Relaxed structures: C2/m In2Ge2O7(010) on P3121 Se(10-10)

2 cells of In2Ge2O7(010) on 3 of Se(10-10), with [100] along [1-21-3]; the film is strained by +2.5% and −1.7% in the plane and −0.6% along its normal. The learned potential PET-MAD placed the film on the substrate, for up to three pairs of terminations. DFT then relaxed up to 6 Å on each side of the interface, with the rest of the substrate held and the rest of the film rigid, and the same atoms of each slab alone.

The interface (20 Ge, 20 In, 70 O and 54 Se atoms), relaxed in r2SCAN+rVV10:
164
Lattice="4.312 5.0312 0 -8.6239 5.0312 0 0 0 57.6" pbc="T T F"
Se -6.022 4.926 7.133
Se -1.71 4.926 7.133
Se 2.602 4.926 7.133
Se 1.185 1.598 7.913
Se -3.127 6.629 7.913
Se 1.185 6.629 7.913
Se -1.692 3.26 8.828
Se 2.619 3.26 8.828
Se -1.692 8.291 8.828
Se -8.168 5.018 11.013
Se -3.856 5.018 11.013
Se 0.456 5.018 11.013
Se -0.982 1.677 11.858
Se -5.294 6.708 11.858
Se -0.982 6.708 11.858
Se -3.821 3.354 12.709
Se 0.491 3.354 12.709
Se -3.821 8.385 12.709
Se -5.977 5.031 14.741
Se -1.665 5.031 14.741
Se 2.647 5.031 14.741
Se 1.174 1.677 15.592
Se -3.138 6.708 15.592
Se 1.174 6.708 15.592
Se -1.665 3.354 16.443
Se 2.647 3.354 16.443
Se -1.665 8.385 16.443
Se -8.133 5.031 18.475
Se -3.821 5.031 18.475
Se 0.491 5.031 18.475
Se -0.982 1.677 19.326
Se -5.294 6.708 19.326
Se -0.982 6.708 19.326
Se -3.821 3.354 20.177
Se 0.491 3.354 20.177
Se -3.821 8.385 20.177
Se -5.977 5.031 22.21
Se -1.665 5.031 22.21
Se 2.647 5.031 22.21
Se -3.163 6.708 23.013
Se 1.206 1.7 23.05
Se 1.161 6.695 23.091
Se -1.713 3.365 23.928
Se 2.681 3.369 23.911
Se -1.721 8.384 23.919
Se -4.1 5.216 25.849
Se -8.124 5.148 26.07
Se 0.594 4.932 26.18
Se -1.062 6.547 26.674
Se -5.359 6.837 27.017
Se -0.743 1.792 27.253
Se -3.871 3.286 27.282
Se -3.684 8.446 27.717
Se 0.726 3.528 28.099
O -7.105 6.214 29.73
In -0.446 0.553 29.789
O 1.855 5.079 29.765
O -2.297 7.682 29.786
In -4.643 3.302 29.894
O -2.635 3.831 29.872
O -4.721 6.972 30.762
Ge -6.143 6.059 31.189
Ge -3.294 7.857 31.224
Ge -1.748 3.478 31.326
Ge 1.067 5.401 31.32
O -1.242 1.775 31.387
O -0.182 4.188 31.386
O 0.213 6.942 31.404
O -3.998 9.468 31.428
O -5.415 4.464 31.468
O -6.943 6.561 32.676
O -2.499 7.354 32.711
O -2.649 3.916 32.784
O 1.907 4.958 32.809
In -0.356 0.66 33.063
In -4.732 3.16 33.076
In 1.762 3.202 33.984
In -2.557 5.661 33.998
O -0.246 2.387 34.269
O -4.583 4.903 34.261
O -0.544 6.461 34.269
O -4.818 8.966 34.254
O -2.557 1.917 35.712
Ge -1.129 2.889 35.705
O 0.965 4.311 35.705
O -6.869 4.433 35.712
O -1.742 4.542 35.705
Ge -5.441 5.405 35.705
Ge 0.336 5.958 35.708
O -3.347 6.826 35.705
O -6.054 7.058 35.705
Ge -3.976 8.473 35.708
O -0.277 2.403 37.168
O -4.589 4.918 37.168
O -0.513 6.446 37.173
O -4.825 8.962 37.173
In 1.762 3.166 37.409
In -2.55 5.682 37.409
In -0.393 0.651 38.378
In -4.705 3.166 38.378
O -2.667 3.932 38.62
O 1.877 4.921 38.617
O -6.979 6.447 38.62
O -2.435 7.436 38.617
O -1.191 1.795 40.081
Ge -1.82 3.442 40.084
O -5.503 4.311 40.081
O -0.401 4.433 40.088
Ge 1.027 5.405 40.081
Ge -6.131 5.958 40.084
O -4.713 6.948 40.088
O 0.414 7.058 40.081
Ge -3.285 7.921 40.081
O -3.898 9.573 40.081
O -2.669 3.931 41.548
O 1.879 4.918 41.544
O -6.981 6.446 41.548
O -2.433 7.434 41.544
In -0.394 0.651 41.785
In -4.706 3.166 41.785
In 1.763 3.166 42.754
In -2.549 5.682 42.754
O -0.279 2.405 42.993
O -4.591 4.92 42.993
O -0.511 6.448 42.996
O -4.823 8.963 42.996
O -2.557 1.917 44.464
Ge -1.129 2.889 44.457
O 0.965 4.311 44.457
O -6.869 4.433 44.464
O -1.742 4.542 44.456
Ge -5.441 5.405 44.457
Ge 0.336 5.958 44.46
O -3.347 6.826 44.457
O -6.054 7.058 44.456
Ge -3.976 8.473 44.46
O -0.248 2.382 45.889
O -4.56 4.898 45.889
O -0.539 6.465 45.895
O -4.851 8.981 45.895
In 1.762 3.166 46.179
In -2.55 5.681 46.179
In -0.394 0.652 47.086
In -4.705 3.168 47.086
O -2.648 4.017 47.492
O 1.859 4.829 47.496
O -6.96 6.532 47.492
O -2.453 7.345 47.496
O -1.106 1.915 48.692
O -5.418 4.431 48.692
O 0.337 6.943 48.689
O -3.975 9.459 48.689
Ge -1.826 3.508 48.973
Ge 1.028 5.338 48.971
Ge -6.138 6.023 48.973
Ge -3.284 7.854 48.971
O -0.411 4.443 49.343
O -4.723 6.959 49.343
In -0.397 0.646 50.236
In -4.709 3.162 50.236
O -2.773 3.652 50.456
O 1.978 5.192 50.451
O -7.085 6.168 50.456
O -2.334 7.707 50.451

The strained slab of C2/m In2Ge2O7(010) alone (20 Ge, 20 In and 70 O atoms), relaxed in r2SCAN+rVV10:
110
Lattice="4.312 5.0312 0 -8.6239 5.0312 0 0 0 34.56" pbc="T T F"
O -2.764 3.652 6.913
O 1.98 5.192 6.914
O -7.077 6.168 6.913
O -2.332 7.708 6.914
In -0.393 0.648 7.124
In -4.704 3.164 7.124
O -0.396 4.428 8.011
O -4.708 6.944 8.011
Ge -1.816 3.506 8.394
Ge 1.03 5.339 8.393
Ge -6.128 6.022 8.394
Ge -3.282 7.854 8.394
O -1.1 1.909 8.671
O -5.412 4.425 8.671
O 0.322 6.939 8.672
O -3.99 9.455 8.672
O -2.631 4.011 9.878
O 1.849 4.834 9.876
O -6.944 6.527 9.878
O -2.463 7.35 9.876
In -0.391 0.649 10.278
In -4.703 3.165 10.278
In 1.764 3.166 11.18
In -2.548 5.681 11.18
O -0.248 2.38 11.472
O -4.56 4.895 11.472
O -0.537 6.466 11.471
O -4.849 8.982 11.471
O -2.556 1.916 12.909
Ge -1.127 2.888 12.903
O 0.966 4.309 12.903
O -6.867 4.432 12.909
O -1.74 4.541 12.902
Ge -5.439 5.404 12.903
Ge 0.338 5.957 12.906
O -3.346 6.825 12.903
O -6.052 7.057 12.902
Ge -3.974 8.472 12.906
O -0.275 2.402 14.366
O -4.587 4.917 14.366
O -0.511 6.445 14.37
O -4.823 8.961 14.37
In 1.764 3.165 14.607
In -2.548 5.681 14.607
In -0.391 0.65 15.576
In -4.703 3.165 15.576
O -2.666 3.931 15.817
O 1.879 4.919 15.815
O -6.978 6.446 15.817
O -2.433 7.435 15.815
O -1.19 1.794 17.279
Ge -1.818 3.441 17.282
O -5.502 4.309 17.279
O -0.4 4.432 17.285
Ge 1.029 5.404 17.279
Ge -6.13 5.957 17.282
O -4.712 6.947 17.285
O 0.416 7.057 17.278
Ge -3.283 7.92 17.279
O -3.896 9.572 17.278
O -2.667 3.93 18.746
O 1.881 4.917 18.742
O -6.979 6.445 18.746
O -2.431 7.433 18.742
In -0.392 0.65 18.983
In -4.704 3.165 18.983
In 1.765 3.165 19.951
In -2.547 5.681 19.951
O -0.277 2.404 20.191
O -4.589 4.919 20.191
O -0.51 6.446 20.193
O -4.822 8.962 20.193
O -2.556 1.916 21.661
Ge -1.127 2.888 21.655
O 0.966 4.309 21.654
O -6.867 4.432 21.661
O -1.74 4.541 21.654
Ge -5.439 5.404 21.655
Ge 0.338 5.957 21.658
O -3.346 6.825 21.654
O -6.052 7.057 21.654
Ge -3.974 8.472 21.658
O -0.246 2.381 23.086
O -4.558 4.897 23.086
O -0.538 6.464 23.093
O -4.85 8.98 23.093
In 1.764 3.165 23.377
In -2.548 5.68 23.377
In -0.392 0.651 24.284
In -4.704 3.167 24.284
O -2.646 4.016 24.689
O 1.86 4.828 24.694
O -6.958 6.531 24.689
O -2.452 7.343 24.694
O -1.104 1.914 25.89
O -5.416 4.43 25.89
O 0.339 6.942 25.887
O -3.973 9.457 25.887
Ge -1.825 3.507 26.171
Ge 1.03 5.337 26.169
Ge -6.136 6.022 26.171
Ge -3.282 7.853 26.169
O -0.409 4.442 26.541
O -4.721 6.958 26.541
In -0.395 0.645 27.434
In -4.707 3.161 27.434
O 1.98 5.191 27.649
O -2.332 7.706 27.649
O -2.771 3.651 27.654
O -7.083 6.167 27.654
